Relaxed surfaces of CdTlGaS4 (I-4)

Miller indices refer to the conventional cell with roughly a = 5.8 Å, c = 10.4 Å. A slab's termination, or an adsorbate's site, needn't be the most stable one. Unless it was free, the lattice is the bulk crystal's, which may come from another functional.

A (100) slab (4 Cd, 4 Ga, 16 S and 4 Tl atoms), relaxed in r2SCAN+rVV10:
28
Lattice="5.7849 0 0 0 10.3574 0 0 0 25.9161" pbc="T T F"
S 1.559 1.315 7.002
S 4.012 4.016 7.113
Ga 2.817 2.527 8.301
Cd 0.301 0.415 8.827
Tl 5.481 4.577 8.927
S 4.206 1.565 9.941
S 1.609 3.599 10.059
S 4.427 6.646 10.08
S 1.384 8.869 10.09
Cd 2.863 5.267 11.518
Ga 5.781 7.761 11.522
Tl 2.93 10.348 11.486
S 4.39 8.889 12.94
S 1.492 1.517 12.954
S 4.287 3.711 12.976
S 1.4 6.696 12.962
Cd 0.029 0.088 14.398
Ga 2.896 2.582 14.394
Tl 5.747 5.169 14.43
S 4.251 1.468 15.836
S 1.509 3.69 15.826
S 1.284 8.778 15.857
S 4.471 6.744 15.975
Tl 3.197 9.755 16.989
Cd 2.591 5.594 17.089
Ga 0.076 7.705 17.615
S 4.665 9.195 18.803
S 1.333 6.494 18.914

A (100) slab (6 Cd, 6 Ga, 24 S and 6 Tl atoms), relaxed in r2SCAN+rVV10 with the first 18 atoms held:
42
Lattice="5.7849 0 0 0 10.3574 0 0 0 31.701" pbc="T T F"
S 1.419 6.682 12.926
S 4.371 8.854 12.931
S 1.473 1.503 12.991
S 4.306 3.676 12.985
Cd 0 0 14.404
Ga 2.892 2.589 14.404
Tl 0 5.179 14.404
S 4.312 1.503 15.818
S 1.479 3.676 15.824
S 4.366 6.682 15.883
S 1.414 8.854 15.877
Tl 2.892 0 17.297
Cd 2.892 5.179 17.297
Ga 0 7.768 17.297
S 1.419 6.682 18.711
S 4.371 8.854 18.716
S 1.473 1.503 18.775
S 4.306 3.676 18.77
S 1.566 1.294 6.998
S 4.017 3.993 7.112
Ga 2.822 2.505 8.299
Cd 0.298 0.404 8.822
Tl 5.489 4.55 8.926
S 4.21 1.549 9.945
S 1.611 3.568 10.061
S 4.433 6.624 10.066
S 1.39 8.869 10.091
Tl 2.913 0.004 11.506
Cd 2.895 5.224 11.511
Ga 5.778 7.753 11.506
Cd 5.783 0.045 20.19
Ga 2.899 2.575 20.195
Tl 5.765 5.183 20.196
S 4.244 1.445 21.635
S 1.503 3.69 21.61
S 1.281 8.746 21.64
S 4.468 6.727 21.756
Tl 3.189 9.728 22.775
Cd 2.594 5.583 22.879
Ga 0.071 7.683 23.402
S 4.661 9.171 24.589
S 1.326 6.472 24.703
